Relaxed surfaces of CaY2S3 (I4/mmm)

Miller indices refer to the conventional cell with roughly a = 3.9 Å, c = 16.7 Å. A slab's termination, or an adsorbate's site, needn't be the most stable one. Unless it was free, the lattice is the bulk crystal's, which may come from another functional.

A (001) slab with CaS beyond the crystal's formula (Ca2S4Y2), relaxed in r2SCAN:
8
Lattice="3.9257 0 0 0 3.9257 0 0 0 23.688" pbc="T T F"
S 1.963 1.963 7.627
Ca 0 0 7.703
S 0 0 10.428
Y 1.963 1.963 10.493
Y 0 0 13.195
S 1.963 1.963 13.26
Ca 1.963 1.963 15.985
S 0 0 16.061
